Relaxed structures: Pnma Ir2Si(010) on Im-3m W(110)

1 cell of Ir2Si(010) on 6 of W(110), with [100] along [1-1-1]; the film is strained by +3.9% and +1.2% in the plane and −2.2% along its normal. The learned potential PET-MAD placed the film on the substrate, for up to three pairs of terminations. DFT then relaxed up to 6 Å on each side of the interface, with the rest of the substrate held and the rest of the film rigid, and the same atoms of each slab alone.

The interface (24 Ir, 12 Si and 36 W atoms), relaxed in r2SCAN+rVV10:
72
Lattice="-5.4713 0 0 0 -7.7376 0 0 0 36" pbc="T T F"
W -4.559 -6.445 6.532
W -1.823 -6.445 6.532
W -5.47 -3.866 6.532
W -2.735 -3.866 6.532
W -3.647 -1.287 6.532
W -0.911 -1.287 6.532
W -5.47 -7.736 8.683
W -2.734 -7.736 8.683
W -3.646 -5.157 8.683
W -0.911 -5.157 8.683
W -4.558 -2.578 8.683
W -1.823 -2.578 8.683
W -4.559 -6.448 10.911
W -1.824 -6.448 10.911
W -2.736 -3.869 10.911
W 0 -3.869 10.911
W -3.647 -1.29 10.911
W -0.912 -1.29 10.911
W -3.651 -5.16 13.141
W -0.914 -5.16 13.148
W -4.565 -2.58 13.149
W -1.827 -2.582 13.138
W -5.47 -0.003 13.137
W -2.732 -0.001 13.152
W -4.551 -6.437 15.374
W -1.826 -6.449 15.378
W -2.746 -3.87 15.395
W -0.021 -3.872 15.374
W -3.63 -1.297 15.365
W -0.902 -1.296 15.392
W -5.397 -7.729 17.544
W -0.972 -5.192 17.641
W -3.718 -5.143 17.615
W -4.559 -2.584 17.589
W -1.807 -2.581 17.642
W -2.709 -0.023 17.612
Ir -0.032 -3.728 19.744
Ir -3.492 -1.623 19.742
Ir -2.663 -6.362 19.816
Si -5.119 -6.236 19.775
Si -2.49 -3.921 19.769
Ir -0.875 -0.818 19.753
Ir -4.534 -7.6 21.714
Ir -3.763 -4.644 21.728
Ir -1.776 -2.594 21.744
Si -4.859 -2.317 21.731
Ir -0.969 -5.481 21.751
Si -2.119 -0.096 21.755
Ir -2.75 -6.429 23.678
Si -5.165 -6.182 23.676
Si -2.439 -3.96 23.676
Ir -0.012 -3.697 23.7
Ir -3.507 -1.604 23.665
Ir -0.778 -0.808 23.668
Ir -4.549 -7.541 25.618
Ir -1.028 -5.441 25.636
Ir -3.76 -4.697 25.634
Ir -1.814 -2.595 25.62
Si -4.797 -2.321 25.606
Si -2.064 -0.078 25.608
Ir -2.717 -6.52 27.522
Ir -5.454 -3.614 27.517
Ir -0.782 -0.868 27.548
Si -5.158 -6.197 27.584
Si -2.424 -3.94 27.583
Ir -3.515 -1.528 27.55
Ir -4.494 -7.553 29.438
Ir -1.014 -5.483 29.396
Ir -3.751 -4.655 29.397
Ir -1.753 -2.585 29.438
Si -4.753 -2.403 29.524
Si -2.02 -0.002 29.525

The strained slab of Pnma Ir2Si(010) alone (24 Ir and 12 Si atoms), relaxed in r2SCAN+rVV10:
36
Lattice="-5.4713 0 0 0 -7.7376 0 0 0 23.04" pbc="T T F"
Si -5.264 -6.332 6.641
Si -2.529 -3.813 6.641
Ir -2.843 -6.496 6.744
Ir -0.107 -3.649 6.744
Ir -3.576 -1.605 6.765
Ir -0.84 -0.803 6.765
Ir -1.042 -5.448 8.567
Ir -3.778 -4.697 8.567
Si -4.903 -2.295 8.598
Si -2.167 -0.113 8.598
Ir -4.582 -7.521 8.674
Ir -1.847 -2.624 8.674
Ir -2.763 -6.435 10.541
Ir -0.027 -3.711 10.542
Ir -3.558 -1.61 10.545
Ir -0.822 -0.797 10.545
Si -5.219 -6.164 10.554
Si -2.482 -3.981 10.554
Ir -4.579 -7.545 12.489
Ir -1.058 -5.445 12.507
Ir -3.79 -4.701 12.505
Ir -1.844 -2.599 12.491
Si -4.827 -2.325 12.477
Si -2.094 -0.082 12.479
Ir -2.748 -6.524 14.393
Ir -0.013 -3.618 14.388
Ir -3.545 -1.532 14.421
Ir -0.812 -0.872 14.419
Si -5.189 -6.2 14.455
Si -2.454 -3.944 14.454
Ir -4.524 -7.556 16.309
Ir -1.044 -5.487 16.267
Ir -3.781 -4.659 16.268
Ir -1.783 -2.589 16.309
Si -4.784 -2.407 16.395
Si -2.05 -0.006 16.396
